Relaxed point defects in SnO2 (Pbcn)

Each is one defect in a periodic cell, named by the atoms that it adds and removes. Nearby atoms may have rearranged, and its site needn't be the most stable one. Unless it was free, the lattice is the bulk crystal's, which may come from another functional.

One interstitial H atom (HO96Sn48, charge +1), loosely relaxed in r2SCAN:
145
Lattice="9.4413 -5.7584 0 -9.4413 -5.7584 0 0 0 -15.9027" pbc="T T T"
O 0.969 -2.198 -15.453
O -3.73 -7.932 -15.441
O 0.979 -7.942 -15.433
O 5.703 -7.924 -15.442
O -8.077 -5.062 -15.425
O -3.384 -5.062 -15.43
O 1.358 -5.056 -15.437
O 6.108 -5.045 -15.435
Sn -0.038 -9.542 -14.634
Sn -7.101 -6.722 -14.621
Sn 7.067 -6.652 -14.573
Sn -2.373 -6.65 -14.576
Sn 2.341 -6.643 -14.573
Sn -4.717 -3.755 -14.578
Sn -0.009 -3.783 -14.572
Sn 4.737 -3.774 -14.581
O -1.327 -8.235 -13.708
O 3.376 -8.212 -13.693
O -1.02 -5.359 -13.702
O -5.897 -5.272 -13.653
O 3.712 -5.348 -13.704
O 8.462 -5.345 -13.693
O -1.354 -2.47 -13.699
O 3.382 -2.472 -13.706
H -7.314 -4.574 -13.229
O 1.288 -9.857 -12.863
O -3.455 -6.897 -12.823
O 1.283 -6.913 -12.794
O 6.008 -6.898 -12.806
O -3.672 -4.035 -12.818
O 1.071 -4.021 -12.81
O 5.818 -4.014 -12.82
O 1.292 -1.14 -12.822
Sn -0.02 -11.423 -11.903
Sn -2.356 -8.465 -11.929
Sn 2.436 -8.366 -11.865
Sn -4.727 -5.596 -11.914
Sn -0.003 -5.589 -11.919
Sn 4.747 -5.564 -11.929
Sn -2.382 -2.733 -11.925
Sn 2.36 -2.721 -11.924
O -0.965 -9.735 -11.134
O -6.017 -6.892 -11.052
O -1.296 -6.889 -11.057
O 3.665 -3.999 -11.051
O 3.464 -6.833 -11.006
O -5.79 -3.998 -11.042
O -1.082 -4.019 -11.05
O -1.312 -1.16 -11.037
O -8.424 -5.35 -10.161
O 5.761 -5.323 -10.154
O 1.335 -2.456 -10.156
O -3.354 -8.232 -10.149
O 1.362 -8.203 -10.141
O -3.714 -5.346 -10.145
O 1.014 -5.336 -10.144
O -3.389 -2.468 -10.147
Sn -0.002 -9.519 -9.292
Sn 7.075 -6.652 -9.269
Sn -7.07 -6.647 -9.275
Sn -2.347 -6.639 -9.282
Sn -4.733 -3.766 -9.265
Sn -0.018 -3.758 -9.281
Sn 4.717 -3.757 -9.278
Sn 2.368 -6.618 -9.247
O -5.707 -7.92 -8.419
O -0.98 -7.92 -8.43
O 3.725 -7.919 -8.41
O -6.099 -5.043 -8.418
O -1.374 -5.04 -8.418
O 3.355 -5.029 -8.404
O 8.064 -5.035 -8.442
O -0.999 -2.164 -8.414
O 0.994 -9.349 -7.493
O -8.083 -6.471 -7.487
O -3.356 -6.471 -7.488
O 1.36 -6.459 -7.47
O 6.078 -6.466 -7.482
O -3.728 -3.588 -7.478
O 0.993 -3.586 -7.488
O 5.718 -3.586 -7.485
Sn -4.71 -7.754 -6.612
Sn 0.008 -7.758 -6.615
Sn 4.725 -7.756 -6.606
Sn -7.099 -4.878 -6.613
Sn -2.375 -4.878 -6.613
Sn 2.346 -4.865 -6.602
Sn 7.071 -4.874 -6.621
Sn 0.007 -2.001 -6.611
O -1.352 -9.05 -5.762
O 3.365 -9.053 -5.755
O -5.738 -6.172 -5.758
O -1.017 -6.174 -5.759
O 3.701 -6.17 -5.753
O 8.429 -6.169 -5.764
O -1.354 -3.295 -5.754
O 3.369 -3.286 -5.751
O 1.28 -10.376 -4.852
O -3.652 -7.496 -4.851
O 1.065 -7.498 -4.851
O -3.441 -4.621 -4.852
O 6.005 -4.62 -4.857
O 5.788 -7.497 -4.849
O 1.279 -4.612 -4.848
O 1.068 -1.738 -4.849
Sn -2.365 -8.802 -3.982
Sn 2.353 -8.8 -3.977
Sn -4.729 -5.921 -3.977
Sn -0.009 -5.918 -3.98
Sn 4.715 -5.918 -3.978
Sn -2.371 -3.047 -3.977
Sn 2.355 -3.04 -3.972
Sn -0.004 -0.164 -3.979
O -1.289 -10.379 -3.105
O -5.805 -7.494 -3.093
O -1.086 -7.493 -3.1
O 3.634 -7.494 -3.098
O -6.012 -4.617 -3.094
O -1.292 -4.615 -3.092
O 3.433 -4.614 -3.093
O -1.093 -1.735 -3.1
O -3.379 -9.065 -2.202
O 1.343 -9.053 -2.191
O -8.443 -6.179 -2.187
O -3.717 -6.178 -2.195
O 1.005 -6.17 -2.198
O 5.72 -6.182 -2.194
O -3.384 -3.299 -2.193
O 1.341 -3.298 -2.192
Sn -0.015 -7.749 -1.351
Sn 7.082 -4.897 -1.357
Sn -0.035 -2.017 -1.352
Sn -4.728 -7.77 -1.348
Sn 4.694 -7.765 -1.344
Sn -7.08 -4.884 -1.342
Sn -2.366 -4.885 -1.338
Sn 2.366 -4.883 -1.339
O -1.014 -9.35 -0.501
O -6.079 -6.474 -0.466
O -1.372 -6.473 -0.464
O 3.345 -6.478 -0.463
O 8.081 -6.471 -0.458
O -5.734 -3.596 -0.457
O -1.02 -3.6 -0.46
O 3.716 -3.592 -0.461
